Relaxed structures: amorphous Al0.8Ca0.2O1.02N0.25 on GaN

The learned potential PET-MAD made the insulator by melting and quenching. DFT then relaxed each cell, the stacks only partly.

A periodic stack with two interfaces, and hydrogen caps where the channel is cut (Al47Ca12Ga120H18N137O66), relaxed in r2SCAN:
400
Lattice="9.5674 5.5237 0 -9.5674 5.5237 0 0 0 47.7765" pbc="T T T"
Ga -6.331 5.517 0.033
Ga -3.145 5.506 0.043
Ga -1.611 8.236 0.004
Ga 1.567 8.291 0.038
Ga -4.774 2.768 0.064
Ga 3.167 5.55 0.056
Ga 6.363 5.562 0.06
N -7.969 4.628 0.59
N -1.558 4.586 0.64
N 1.614 4.572 0.642
N 4.771 4.597 0.606
N -6.357 7.355 0.649
N -3.213 7.365 0.605
N -1.613 10.101 0.608
N 0.004 1.811 0.665
N -3.196 1.864 0.707
N -4.748 4.6 0.664
N -0.016 7.368 0.684
N 3.176 7.411 0.685
Ga 0.001 1.837 2.591
Ga 3.193 1.846 2.582
Ga -3.186 1.85 2.619
Ga -7.975 4.609 2.574
Ga -4.777 4.602 2.609
Ga -1.584 4.598 2.579
Ga 1.592 4.597 2.584
Ga 4.78 4.596 2.575
Ga -3.196 7.37 2.576
Ga -0.005 7.361 2.602
Ga 3.186 7.375 2.615
Ga -1.595 10.122 2.579
N 0 0 3.237
N -4.784 2.762 3.237
N -1.595 2.762 3.237
N 1.595 2.762 3.237
N 4.784 2.762 3.237
N -6.378 5.524 3.237
N -3.189 5.524 3.237
N 0 5.524 3.237
N 3.189 5.524 3.237
N 6.378 5.524 3.237
N -1.595 8.286 3.237
N 1.595 8.286 3.237
Ga 0 0 5.194
Ga -4.784 2.762 5.194
Ga -1.595 2.762 5.194
Ga 1.595 2.762 5.194
Ga 4.784 2.762 5.194
Ga -6.378 5.524 5.194
Ga -3.189 5.524 5.194
Ga 0 5.524 5.194
Ga 3.189 5.524 5.194
Ga 6.378 5.524 5.194
Ga -1.595 8.286 5.194
Ga 1.595 8.286 5.194
N -3.189 1.841 5.835
N 0 1.841 5.835
N 3.189 1.841 5.835
N -7.973 4.603 5.835
N -4.784 4.603 5.835
N -1.595 4.603 5.835
N 1.595 4.603 5.835
N 4.784 4.603 5.835
N 7.973 4.603 5.835
N -3.189 7.365 5.835
N 0 7.365 5.835
N 3.189 7.365 5.835
Ga -3.189 1.841 7.792
Ga 0 1.841 7.792
Ga 3.189 1.841 7.792
Ga -7.973 4.603 7.792
Ga -4.784 4.603 7.792
Ga -1.595 4.603 7.792
Ga 1.595 4.603 7.792
Ga 4.784 4.603 7.792
Ga 7.973 4.603 7.792
Ga -3.189 7.365 7.792
Ga 0 7.365 7.792
Ga 3.189 7.365 7.792
N 0 0 8.432
N -4.784 2.762 8.432
N -1.595 2.762 8.432
N 1.595 2.762 8.432
N 4.784 2.762 8.432
N -6.378 5.524 8.432
N -3.189 5.524 8.432
N 0 5.524 8.432
N 3.189 5.524 8.432
N 6.378 5.524 8.432
N -1.595 8.286 8.432
N 1.595 8.286 8.432
Ga 0 0 10.389
Ga -4.784 2.762 10.389
Ga -1.595 2.762 10.389
Ga 1.595 2.762 10.389
Ga 4.784 2.762 10.389
Ga -6.378 5.524 10.389
Ga -3.189 5.524 10.389
Ga 0 5.524 10.389
Ga 3.189 5.524 10.389
Ga 6.378 5.524 10.389
Ga -1.595 8.286 10.389
Ga 1.595 8.286 10.389
N -3.189 1.841 11.029
N 0 1.841 11.029
N 3.189 1.841 11.029
N -7.973 4.603 11.029
N -4.784 4.603 11.029
N -1.595 4.603 11.029
N 1.595 4.603 11.029
N 4.784 4.603 11.029
N 7.973 4.603 11.029
N -3.189 7.365 11.029
N 0 7.365 11.029
N 3.189 7.365 11.029
H -3.189 1.841 12.049
H 0 1.841 12.049
H 3.189 1.841 12.049
H -7.973 4.603 12.049
H -1.595 4.603 12.049
H 4.784 4.603 12.049
H -3.189 7.365 12.049
H 0 7.365 12.049
H 3.189 7.365 12.049
H -3.189 1.841 16.009
H 0 1.841 16.009
H 3.189 1.841 16.009
H -7.973 4.603 16.009
H -1.595 4.603 16.009
H 4.784 4.603 16.009
H -3.189 7.365 16.009
H 0 7.365 16.009
H 3.189 7.365 16.009
N -3.189 1.841 17.029
N 0 1.841 17.029
N 3.189 1.841 17.029
N -7.973 4.603 17.029
N -4.784 4.603 17.029
N -1.595 4.603 17.029
N 1.595 4.603 17.029
N 4.784 4.603 17.029
N 7.973 4.603 17.029
N -3.189 7.365 17.029
N 0 7.365 17.029
N 3.189 7.365 17.029
Ga 0 0 17.669
Ga -4.784 2.762 17.669
Ga -1.595 2.762 17.669
Ga 1.595 2.762 17.669
Ga 4.784 2.762 17.669
Ga -6.378 5.524 17.669
Ga -3.189 5.524 17.669
Ga 0 5.524 17.669
Ga 3.189 5.524 17.669
Ga 6.378 5.524 17.669
Ga -1.595 8.286 17.669
Ga 1.595 8.286 17.669
N 0 0 19.626
N -4.784 2.762 19.626
N -1.595 2.762 19.626
N 1.595 2.762 19.626
N 4.784 2.762 19.626
N -6.378 5.524 19.626
N -3.189 5.524 19.626
N 0 5.524 19.626
N 3.189 5.524 19.626
N 6.378 5.524 19.626
N -1.595 8.286 19.626
N 1.595 8.286 19.626
Ga -3.189 1.841 20.266
Ga 0 1.841 20.266
Ga 3.189 1.841 20.266
Ga -7.973 4.603 20.266
Ga -4.784 4.603 20.266
Ga -1.595 4.603 20.266
Ga 1.595 4.603 20.266
Ga 4.784 4.603 20.266
Ga 7.973 4.603 20.266
Ga -3.189 7.365 20.266
Ga 0 7.365 20.266
Ga 3.189 7.365 20.266
N -3.189 1.841 22.223
N 0 1.841 22.223
N 3.189 1.841 22.223
N -7.973 4.603 22.223
N -4.784 4.603 22.223
N -1.595 4.603 22.223
N 1.595 4.603 22.223
N 4.784 4.603 22.223
N 7.973 4.603 22.223
N -3.189 7.365 22.223
N 0 7.365 22.223
N 3.189 7.365 22.223
Ga 0 0 22.863
Ga -4.784 2.762 22.863
Ga -1.595 2.762 22.863
Ga 1.595 2.762 22.863
Ga 4.784 2.762 22.863
Ga -6.378 5.524 22.863
Ga -3.189 5.524 22.863
Ga 0 5.524 22.863
Ga 3.189 5.524 22.863
Ga 6.378 5.524 22.863
Ga -1.595 8.286 22.863
Ga 1.595 8.286 22.863
N 0 0 24.82
N -4.784 2.762 24.82
N -1.595 2.762 24.82
N 1.595 2.762 24.82
N 4.784 2.762 24.82
N -6.378 5.524 24.82
N -3.189 5.524 24.82
N 0 5.524 24.82
N 3.189 5.524 24.82
N 6.378 5.524 24.82
N -1.595 8.286 24.82
N 1.595 8.286 24.82
Ga -0.016 1.843 25.432
Ga -7.969 4.63 25.443
Ga 4.795 4.602 25.439
Ga 7.957 4.597 25.448
Ga -0.013 7.351 25.449
Ga 3.209 7.364 25.412
Ga -4.797 4.612 25.491
Ga -1.582 4.606 25.508
Ga 1.583 4.604 25.478
Ga -6.377 7.358 25.457
Ga -3.181 7.362 25.454
Ga 6.373 7.364 25.527
N -0.074 1.837 27.342
N 3.231 7.363 27.333
N 3.193 1.854 27.394
N 1.579 4.594 27.447
N 4.802 4.583 27.368
N 7.908 4.575 27.377
N -7.994 4.665 27.389
N -4.825 4.654 27.446
N -3.159 7.345 27.417
N -0.002 7.348 27.384
N -1.569 4.627 27.514
N 6.338 7.367 27.558
Ga 1.623 8.301 27.785
Ga 3.216 5.528 27.931
Ga 9.494 5.514 27.937
Ga 1.557 2.718 27.972
Ga -3.201 5.511 28.007
Ga -4.773 8.266 27.958
Ga -4.851 2.811 28.13
Ga -1.6 2.772 28.13
Ga 6.344 5.482 28.145
Ga -1.564 8.283 28.064
Ga -6.463 5.61 28.227
Ga 0.057 5.56 28.249
O 1.702 8.273 29.59
O 1.34 2.11 29.665
O 3.463 5.46 29.745
O 8.973 5.544 29.756
O -4.524 8.228 29.828
O -5.166 3.279 29.907
O -1.349 2.798 29.983
O 6.228 5.037 30.009
O -3.297 5.635 30.043
N -1.478 8.252 30.031
N -6.489 5.614 30.155
N 0.346 5.797 30.17
Al -0.139 1.595 30.441
Al 0.292 7.683 30.499
Al 4.532 4.275 30.603
Al -4.842 4.91 30.638
Al -3.093 7.409 30.568
Al 7.817 4.517 30.686
Al 2.69 9.244 30.728
Al 1.999 5.154 30.798
O 2.744 3.551 31.121
Al 2.41 1.767 31.255
Ca -1.329 4.551 31.403
O 1.127 8.916 31.744
N 0.691 1.252 32.034
O -5.596 4.247 32.147
O 2.412 6.156 32.148
O -3.342 7.362 32.234
O -1.194 10.142 32.336
O 4.783 4.38 32.361
Al 0.521 10.497 32.516
O -5.979 7.032 32.881
O -2.144 1.747 33.242
O -0.231 3.859 33.218
Al 3.571 5.384 33.243
Al -4.491 8.236 33.221
Al -0.446 2.081 33.388
Al -6.088 5.322 33.553
Ca 1.682 7.633 33.676
O -7.838 4.769 33.863
Ca -3.906 2.885 34.066
O 3.936 6.803 34.28
Ca 7.351 5.25 34.395
O 2.7 4.596 34.522
O -0.27 6.648 34.458
O 5.792 3.563 34.567
Al -0.653 4.912 34.626
O 0.172 1.223 34.815
O -5.236 4.614 34.832
O -2.342 4.504 34.896
Al -8.662 5.272 35.498
Ca 1.803 2.809 35.569
Al 3.11 5.866 35.718
N -0.296 9.418 35.907
O 0.292 4.391 36.015
O 1.85 7.181 36.03
Al -0.006 7.56 35.996
O 3.923 2.404 36.069
Al 5.195 3.642 36.231
O -4.05 2.776 36.476
Al -3.15 4.359 36.451
Ca 3.324 8.95 36.466
O 7.081 5.914 36.745
N -7.347 5.624 36.774
N 4.354 5.243 36.877
O -3.92 5.861 37.066
Al -5.654 6.544 37.121
Al -1.601 9.97 37.246
Al 5.537 6.65 37.331
O -0.814 6.683 37.395
Al -0.367 4.871 37.539
N -3.018 8.769 37.512
O -1.939 4.184 37.725
Al -2.676 7.008 37.947
Al -8.132 4.949 38.315
O -0.392 10.511 38.492
O 2.375 8.989 38.658
O 0.829 4.636 38.798
N -5.58 7.171 38.837
Ca 4.698 3.967 39.087
N 4.97 7.23 39.054
Ca -2.7 3.158 39.547
O -2.813 6.584 39.636
Ca 1.128 6.792 39.612
Al 3.797 8.678 39.685
O -8.111 5.976 39.766
O -0.628 2.32 39.916
Al -0.335 0.565 39.955
Al 2.707 1.607 40.076
Al -4.456 6.227 40.117
Al 0.36 3.753 40.283
N -4.642 4.383 40.505
Al 4.756 6.665 40.826
O 1.809 2.913 40.995
O 3.098 7.637 40.991
O -0.363 5.141 41.081
O 4.077 5.106 41.258
N 8.557 5.296 41.414
O 0.23 7.834 41.391
N -5.607 6.913 41.484
N 6.164 7.469 41.767
Al -4.08 3.583 42.114
Al -1.067 6.468 42.06
Al -0.955 9.113 42.088
O -7.287 4.365 42.347
O -2.179 7.903 42.343
Al 2.909 2.569 42.407
Al 1.822 8.171 42.361
Al 7.51 6.413 42.475
Al -5.926 5.447 42.598
Al 3.293 5.484 42.927
Ca -8.882 5.695 43.263
O 2.836 3.876 43.482
N -4.592 4.587 43.478
N 2.065 6.742 43.455
O -0.916 1.778 43.596
O -1.31 5.654 43.59
O 0.09 9.078 43.583
O -6.869 6.762 43.679
O 7.403 5.207 43.837
O 4.761 5.827 43.815
Ca 5.804 3.741 44.072
Ca 0.049 3.617 44.548
Al 7.888 6.409 45.114
Al -4.543 4.572 45.244
Al -1.521 6.193 45.209
Al 1.605 6.611 45.193
Al 4.716 6.642 45.315
Al -6.413 7.255 45.335
Al -0.201 9.054 45.269
O 4.579 2.686 45.817
O -1.579 8.013 45.823
O -4.738 2.864 45.93
O -3.042 5.42 45.934
N 0.132 5.633 45.868
O -0.353 10.759 45.875
O -1.45 2.43 45.997
O 1.669 2.4 45.97
O -5.924 5.59 45.97
O 6.226 5.917 46.025
O 3.159 6.077 46.046
O 1.265 8.279 45.963
Ga -0.017 0.012 47.741
Ga 4.764 2.76 47.67
Ga 0.043 5.513 47.72
Ga -1.591 2.738 47.767
Ga 1.588 2.723 47.77

A periodic stack with two interfaces, and hydrogen caps where the channel is cut (Al47Ca12Ga120H18N137O66), relaxed in r2SCAN:
400
Lattice="9.5674 5.5237 0 -9.5674 5.5237 0 0 0 48.2003" pbc="T T T"
Ga -4.734 2.777 0.021
Ga 0.057 5.537 0.047
Ga 6.435 5.545 -0.003
Ga -1.581 8.313 0.003
Ga 1.617 8.297 -0.002
Ga 4.777 2.782 0.144
Ga -6.349 5.521 0.051
Ga 3.222 5.564 0.099
Ga 0.078 11.001 0.108
N -1.573 4.592 0.514
N -3.128 1.845 0.634
N -4.715 4.617 0.623
N 7.985 4.611 0.645
N 4.824 4.656 0.65
N 0.012 7.396 0.646
N 3.211 7.393 0.649
N 0.048 1.808 0.67
N 3.195 1.847 0.666
N 1.638 4.62 0.651
N -3.175 7.406 0.672
N 1.643 10.088 0.717
Ga -1.602 4.598 2.533
Ga -3.175 1.845 2.584
Ga 0.007 1.844 2.596
Ga 3.179 1.84 2.603
Ga -4.768 4.609 2.573
Ga 1.597 4.599 2.6
Ga 4.793 4.615 2.619
Ga 7.97 4.602 2.603
Ga -3.184 7.362 2.603
Ga 0.002 7.375 2.598
Ga 3.189 7.376 2.607
Ga 1.602 10.119 2.632
N 0 0 3.237
N -4.784 2.762 3.237
N -1.595 2.762 3.237
N 1.595 2.762 3.237
N 4.784 2.762 3.237
N -6.378 5.524 3.237
N -3.189 5.524 3.237
N 0 5.524 3.237
N 3.189 5.524 3.237
N 6.378 5.524 3.237
N -1.595 8.286 3.237
N 1.595 8.286 3.237
Ga 0 0 5.194
Ga -4.784 2.762 5.194
Ga -1.595 2.762 5.194
Ga 1.595 2.762 5.194
Ga 4.784 2.762 5.194
Ga -6.378 5.524 5.194
Ga -3.189 5.524 5.194
Ga 0 5.524 5.194
Ga 3.189 5.524 5.194
Ga 6.378 5.524 5.194
Ga -1.595 8.286 5.194
Ga 1.595 8.286 5.194
N -3.189 1.841 5.835
N 0 1.841 5.835
N 3.189 1.841 5.835
N -7.973 4.603 5.835
N -4.784 4.603 5.835
N -1.595 4.603 5.835
N 1.595 4.603 5.835
N 4.784 4.603 5.835
N 7.973 4.603 5.835
N -3.189 7.365 5.835
N 0 7.365 5.835
N 3.189 7.365 5.835
Ga -3.189 1.841 7.791
Ga 0 1.841 7.791
Ga 3.189 1.841 7.791
Ga -7.973 4.603 7.791
Ga -4.784 4.603 7.791
Ga -1.595 4.603 7.791
Ga 1.595 4.603 7.791
Ga 4.784 4.603 7.791
Ga 7.973 4.603 7.791
Ga -3.189 7.365 7.791
Ga 0 7.365 7.791
Ga 3.189 7.365 7.791
N 0 0 8.432
N -4.784 2.762 8.432
N -1.595 2.762 8.432
N 1.595 2.762 8.432
N 4.784 2.762 8.432
N -6.378 5.524 8.432
N -3.189 5.524 8.432
N 0 5.524 8.432
N 3.189 5.524 8.432
N 6.378 5.524 8.432
N -1.595 8.286 8.432
N 1.595 8.286 8.432
Ga 0 0 10.389
Ga -4.784 2.762 10.389
Ga -1.595 2.762 10.389
Ga 1.595 2.762 10.389
Ga 4.784 2.762 10.389
Ga -6.378 5.524 10.389
Ga -3.189 5.524 10.389
Ga 0 5.524 10.389
Ga 3.189 5.524 10.389
Ga 6.378 5.524 10.389
Ga -1.595 8.286 10.389
Ga 1.595 8.286 10.389
N -3.189 1.841 11.029
N 0 1.841 11.029
N 3.189 1.841 11.029
N -7.973 4.603 11.029
N -4.784 4.603 11.029
N -1.595 4.603 11.029
N 1.595 4.603 11.029
N 4.784 4.603 11.029
N 7.973 4.603 11.029
N -3.189 7.365 11.029
N 0 7.365 11.029
N 3.189 7.365 11.029
H -3.189 1.841 12.049
H 0 1.841 12.049
H 3.189 1.841 12.049
H -7.973 4.603 12.049
H -1.595 4.603 12.049
H 4.784 4.603 12.049
H -3.189 7.365 12.049
H 0 7.365 12.049
H 3.189 7.365 12.049
H -3.189 1.841 16.009
H 0 1.841 16.009
H 3.189 1.841 16.009
H -7.973 4.603 16.009
H -1.595 4.603 16.009
H 4.784 4.603 16.009
H -3.189 7.365 16.009
H 0 7.365 16.009
H 3.189 7.365 16.009
N -3.189 1.841 17.029
N 0 1.841 17.029
N 3.189 1.841 17.029
N -7.973 4.603 17.029
N -4.784 4.603 17.029
N -1.595 4.603 17.029
N 1.595 4.603 17.029
N 4.784 4.603 17.029
N 7.973 4.603 17.029
N -3.189 7.365 17.029
N 0 7.365 17.029
N 3.189 7.365 17.029
Ga 0 0 17.669
Ga -4.784 2.762 17.669
Ga -1.595 2.762 17.669
Ga 1.595 2.762 17.669
Ga 4.784 2.762 17.669
Ga -6.378 5.524 17.669
Ga -3.189 5.524 17.669
Ga 0 5.524 17.669
Ga 3.189 5.524 17.669
Ga 6.378 5.524 17.669
Ga -1.595 8.286 17.669
Ga 1.595 8.286 17.669
N 0 0 19.626
N -4.784 2.762 19.626
N -1.595 2.762 19.626
N 1.595 2.762 19.626
N 4.784 2.762 19.626
N -6.378 5.524 19.626
N -3.189 5.524 19.626
N 0 5.524 19.626
N 3.189 5.524 19.626
N 6.378 5.524 19.626
N -1.595 8.286 19.626
N 1.595 8.286 19.626
Ga -3.189 1.841 20.266
Ga 0 1.841 20.266
Ga 3.189 1.841 20.266
Ga -7.973 4.603 20.266
Ga -4.784 4.603 20.266
Ga -1.595 4.603 20.266
Ga 1.595 4.603 20.266
Ga 4.784 4.603 20.266
Ga 7.973 4.603 20.266
Ga -3.189 7.365 20.266
Ga 0 7.365 20.266
Ga 3.189 7.365 20.266
N -3.189 1.841 22.223
N 0 1.841 22.223
N 3.189 1.841 22.223
N -7.973 4.603 22.223
N -4.784 4.603 22.223
N -1.595 4.603 22.223
N 1.595 4.603 22.223
N 4.784 4.603 22.223
N 7.973 4.603 22.223
N -3.189 7.365 22.223
N 0 7.365 22.223
N 3.189 7.365 22.223
Ga 0 0 22.863
Ga -4.784 2.762 22.863
Ga -1.595 2.762 22.863
Ga 1.595 2.762 22.863
Ga 4.784 2.762 22.863
Ga -6.378 5.524 22.863
Ga -3.189 5.524 22.863
Ga 0 5.524 22.863
Ga 3.189 5.524 22.863
Ga 6.378 5.524 22.863
Ga -1.595 8.286 22.863
Ga 1.595 8.286 22.863
N 0 0 24.82
N -4.784 2.762 24.82
N -1.595 2.762 24.82
N 1.595 2.762 24.82
N 4.784 2.762 24.82
N -6.378 5.524 24.82
N -3.189 5.524 24.82
N 0 5.524 24.82
N 3.189 5.524 24.82
N 6.378 5.524 24.82
N -1.595 8.286 24.82
N 1.595 8.286 24.82
Ga 1.582 4.609 25.447
Ga -0.001 1.832 25.458
Ga 3.195 1.847 25.463
Ga -4.787 4.598 25.46
Ga -1.589 4.607 25.451
Ga 4.786 4.596 25.478
Ga 7.964 4.612 25.488
Ga -3.198 7.374 25.458
Ga -0.001 7.36 25.492
Ga 3.175 7.362 25.474
Ga 6.375 7.352 25.461
Ga 1.587 10.127 25.486
N -0.029 1.807 27.391
N 3.183 1.836 27.394
N -4.808 4.574 27.423
N -1.615 4.604 27.377
N 1.538 4.615 27.36
N 4.752 4.574 27.42
N 7.93 4.623 27.445
N 3.132 7.342 27.439
N 6.34 7.324 27.393
N -3.231 7.372 27.396
N -0.024 7.366 27.445
N 1.567 10.127 27.464
Ga -1.646 2.749 27.968
Ga 1.565 2.761 28.012
Ga -6.396 5.534 28.032
Ga -3.202 5.51 27.958
Ga 3.127 5.468 27.985
Ga 4.766 8.244 28.027
Ga -1.641 8.296 28.038
Ga 4.748 2.745 28.128
Ga -0.017 5.509 28.145
Ga 9.523 5.53 28.096
Ga 1.565 8.279 28.116
Ga 6.319 5.517 28.17
O -1.556 2.754 29.78
N 1.536 2.929 29.846
O -3.209 5.763 29.841
O 4.671 7.96 29.837
O 3.195 5.304 29.902
O -6.207 5.618 29.892
N -0.211 5.429 30.049
N -1.684 8.307 29.976
O 1.419 8.43 30.016
O -0.087 10.866 30.043
N 6.101 5.425 30.086
N -4.85 8.221 30.143
Al -0.118 3.575 30.446
Al 4.549 6.337 30.524
Al -1.659 6.469 30.456
Al -0.115 9.153 30.545
Al 3.067 3.605 30.609
Al -4.732 6.379 30.619
Al 6.281 3.675 30.68
Ca -1.802 1.073 31.239
Ca 1.622 1.077 31.155
Ca -5.989 3.732 31.263
Ca 1.453 6.564 31.62
O 3.752 6.689 32.035
N -0.278 2.83 32.134
O -4.743 5.499 32.11
O -1.901 6.496 32.19
O 2.663 3.376 32.321
O -0.117 8.786 32.33
O -2.911 9.249 32.413
Ca -2.784 4.439 32.489
Al -1.698 8.065 32.914
Al 1.073 3.769 33.035
O -8.734 5.776 33.097
O 2.461 8.664 33.232
O -4.153 2.803 33.356
O 0.91 5.432 33.433
Al 0.998 9.591 33.544
Al -0.192 1.651 33.611
Al 3.827 7.53 33.582
O -1.875 1.149 33.866
O 0.82 2.778 34.517
Al -2.995 2.321 34.592
Ca 6.01 4.566 34.55
O -1.695 7.864 34.616
O 4.085 6.486 34.927
O -2.292 3.91 35.032
Ca 2.937 2.522 35.21
O 0.392 9.657 35.184
Ca -3.24 6.247 35.417
O -4.429 8.141 35.356
Ca 0.31 5.283 35.601
Al -0.964 8.754 36
O -6.655 4.244 36.323
O 6.192 7.357 36.269
Al -8.222 4.931 36.5
Al 4.583 6.598 36.622
O 1.846 1.14 36.677
N 7.193 4.263 36.655
Al -2.267 3.426 36.847
O -0.225 7.342 36.798
O 1.676 3.879 36.861
O 4.509 4.875 37.016
O -0.997 2.055 37.148
Al -3.889 8.624 37.053
O -1.211 4.814 37.342
Al 0.715 2.431 37.511
O -3.84 4.145 37.519
Al 7.986 5.767 37.515
Al -5.63 3.794 37.617
N -3.115 6.964 37.702
O 0.029 10.441 37.654
O 4.001 2.563 37.813
Al 3.138 4.106 37.836
O 3.75 7.577 37.839
Al -1.327 6.509 37.878
Al -6.689 6.791 38.265
Al -3.928 5.587 38.633
N -5.809 5.287 38.891
N 1.496 2.068 39.108
O 7.49 5.929 39.195
O 2.925 4.883 39.323
Ca 2.052 6.964 39.397
O -0.733 6.953 39.487
Ca -0.573 9.4 39.601
O 1.591 9.014 39.829
O -3.077 5.111 40.176
Al -6.923 4.733 40.324
Al -1.635 6.152 40.742
Al 7.506 6.53 40.811
Al 1.211 2.072 40.867
Al 3.415 4.573 40.925
O -3.498 2.185 41.336
O -0.538 1.789 41.357
O 3.492 6.253 41.439
Al -3.785 4.052 41.48
O -5.603 4.22 41.582
N -7.879 5.853 41.645
O 4.909 3.782 41.733
O -0.574 5.164 41.674
O -2.555 7.404 41.699
N 2.235 3.402 41.812
N 7.822 4.953 41.881
Al 4.778 6.946 42.283
Al -2.907 9.105 42.252
Al -0.156 0.388 42.499
Al 3.775 2.786 42.76
Al -6.519 5.327 42.757
N -3.141 4.663 43.072
O -5.275 6.631 43.072
Al -1.265 4.756 43.195
Al -3.204 6.542 43.174
Al 1.628 4.459 43.258
O 5.02 6.778 43.943
O -3.414 8.249 43.947
O 0.063 3.826 43.975
O 1.714 6.047 43.968
O -1.452 6.359 44.025
O 3.219 3.777 44.102
O -6.964 4.4 44.145
N -0.17 0.898 44.249
Ca -4.701 4.395 45.098
Al 0.234 2.497 45.153
Al 8.327 5.996 45.641
Al 5.041 6.508 45.612
Al 1.688 6.563 45.567
Al 1.708 10.029 45.649
Al -1.401 6.459 45.728
Al -3.452 7.879 45.687
Al 3.165 3.731 45.8
O 6.548 5.644 46.235
N -3.183 6.012 46.174
O -1.189 2.192 46.334
N 1.629 2.957 46.283
O 3.33 5.619 46.291
O -1.769 8.189 46.327
O 1.69 8.231 46.269
O 0.169 5.938 46.394
O 4.919 8.046 46.411
O 4.705 3.069 46.458
O -6.5 5.233 46.49
O 0.096 10.568 46.49
Ga -3.199 5.601 48.035
Ga -1.515 2.704 48.118
Ga 1.589 2.737 48.111
